Relaxed point defects in InAs (Fm-3m)

Each is one defect in a periodic cell, named by the atoms that it adds and removes. Nearby atoms may have rearranged, and its site needn't be the most stable one. Unless it was free, the lattice is the bulk crystal's, which may come from another functional.

One interstitial C atom (As32CIn32), relaxed in r2SCAN with the lattice free:
65
Lattice="-0.0487 -0.0487 -11.4013 11.4013 0.0486 0.0486 -0.0487 -11.4013 -0.0487" pbc="T T T"
As 3.273 -10.92 -10.932
In -0.074 -8.615 -8.627
In 5.624 -8.57 -8.581
As 8.48 -8.557 -8.568
In 2.782 -5.691 -8.575
As 5.637 -5.713 -8.568
In 8.48 -5.713 -8.572
As 11.323 -5.717 -8.569
As 2.776 -2.851 -8.625
In 5.627 -2.866 -8.578
As 8.477 -2.87 -8.569
In 11.32 -2.874 -8.577
As -0.01 -0.065 -8.625
As 2.77 -8.507 -8.518
As 5.736 -0.022 -8.469
In 8.551 -0.011 -8.526
In 2.796 -0.045 -8.264
In 2.782 -2.887 -5.755
In 2.782 -8.563 -5.703
As 5.637 -8.557 -5.725
In 8.48 -8.56 -5.725
As 11.323 -8.558 -5.729
As 2.782 -5.724 -5.735
In 5.634 -5.713 -5.725
As 8.49 -5.703 -5.715
In 11.337 -5.711 -5.723
As 5.636 -2.87 -5.729
In 8.482 -2.857 -5.723
As 11.329 -2.865 -5.728
In 5.679 -0.011 -5.654
As 8.518 -0.01 -5.687
In 11.355 -0.01 -5.707
As 2.821 -0.02 -5.579
As 2.783 -2.946 -2.957
As 2.776 -8.614 -2.863
In 5.627 -8.567 -2.878
As 8.477 -8.558 -2.882
In 11.32 -8.565 -2.885
In 2.782 -5.744 -2.899
As 5.636 -5.717 -2.882
In 8.482 -5.711 -2.868
As 11.329 -5.717 -2.876
In 5.628 -2.874 -2.885
As 8.477 -2.865 -2.876
In 11.33 -2.863 -2.875
In 8.499 -0.01 -2.85
As 11.296 -0.01 -2.909
As 5.629 -0.017 -2.814
In 2.753 -0.088 -2.723
C 2.328 -0.513 -0.524
As -0.01 -8.614 -0.077
In 2.796 -8.252 -0.056
In 2.753 -2.712 -0.099
In 0.129 -0.088 -0.099
As 5.736 -8.458 -0.034
In 8.551 -8.515 -0.022
As 8.518 -5.675 -0.021
In 11.355 -5.695 -0.022
As 2.821 -5.568 -0.032
In 5.679 -5.643 -0.022
As 11.296 -2.897 -0.021
As 5.629 -2.803 -0.028
In 8.499 -2.839 -0.022
In 5.99 0.004 -0.008
As 8.675 0.028 0.017
